Relaxed structures: In0.375Al0.4375Ga0.1875As/Al0.625Ga0.375As0.375Sb0.625 on InP(001)

Each layer is strained to the substrate's lattice, and an alloy is one quasirandom cell.

A superlattice of the two layers (Al25As32Ga14In9Sb16), relaxed in r2SCAN:
96
Lattice="8.3226 0 0 0 8.3226 0 0 0 35.3448" pbc="T T T"
In 8.312 0.052 0.772
In 0.015 4.089 0.75
Al 4.17 0.02 0.885
In 4.145 4.155 0.868
As 2.156 0.005 2.279
As 6.164 0.007 2.313
As 2.046 4.145 2.398
As 6.272 4.148 2.389
Ga 2.101 2.042 3.687
Ga 6.217 2.056 3.721
Al 2.087 6.267 3.662
Al 6.233 6.259 3.697
As 0.02 1.976 5.018
As 0.02 6.349 4.998
As 4.136 2.078 5.102
As 4.137 6.236 5.061
Al 4.128 8.311 6.439
In 0.052 4.165 6.469
Al 4.123 4.165 6.45
Al 0.04 8.318 6.457
As 6.239 8.319 7.698
As 6.132 4.162 7.817
As 2.093 8.313 7.882
As 2.206 4.163 7.998
Ga 2.123 2.043 9.319
In 6.207 2.04 9.314
Al 2.12 6.27 9.326
In 6.202 6.28 9.32
As 0.098 2.079 10.709
As 0.098 6.237 10.702
As 4.068 1.966 10.833
As 4.06 6.359 10.836
Al 4.122 0.002 12.305
In 0.031 4.161 12.284
In 4.136 4.159 12.277
In 0.04 8.317 12.277
As 6.151 8.313 13.721
As 6.238 4.162 13.837
As 2.176 8.313 13.802
As 2.09 4.165 13.881
Ga 6.228 2.039 15.131
Al 6.214 6.273 15.149
Ga 2.094 2.062 15.155
Al 2.11 6.255 15.177
As 0.002 2.05 16.481
As 4.158 2.062 16.524
As 0.001 6.277 16.468
As 4.161 6.258 16.562
Ga -0.001 4.167 17.786
Ga 4.1 0.025 17.948
Ga 4.163 4.134 17.88
Al 0.074 8.318 17.877
As 2.049 0.027 19.351
Sb 6.27 0.019 19.431
Sb 2.044 4.146 19.398
Sb 6.28 4.134 19.407
Al 2.058 6.378 20.813
Al 1.977 1.956 20.894
Al 6.371 2.08 21.048
Al 6.254 6.232 20.967
Sb 4.127 2.048 22.427
As 0.061 2.032 22.467
Sb 0.046 6.267 22.508
Sb 4.108 6.283 22.456
Al 0.121 4.026 23.92
Al 0.01 0.114 24.028
Ga 4.043 4.15 23.951
Al 4.155 0.022 24.083
As 2.076 0.04 25.418
As 6.245 0.059 25.41
As 2.08 4.117 25.41
Sb 6.23 4.132 25.404
Al 2.071 6.238 26.713
Ga 2.146 2.081 26.845
Al 6.252 6.375 26.824
Ga 6.142 1.993 26.941
As 4.111 2.04 28.34
Sb 0.019 2.059 28.376
Sb 0.041 6.279 28.364
Sb 4.123 6.272 28.356
Ga 4.151 4.042 29.769
Ga 4.047 0.11 29.882
Ga 8.32 4.17 29.883
Al 0.133 0.005 29.991
Sb 6.221 0.046 31.381
As 2.106 0.058 31.435
Sb 2.109 4.132 31.407
Sb 6.204 4.113 31.397
Al 2.137 6.36 32.835
Al 6.167 6.252 32.91
Al 2.008 1.992 32.974
Al 6.334 2.066 33.052
As 0.027 2.058 34.43
Sb 0.009 6.245 34.363
Sb 4.153 1.992 34.521
Sb 4.133 6.344 34.542
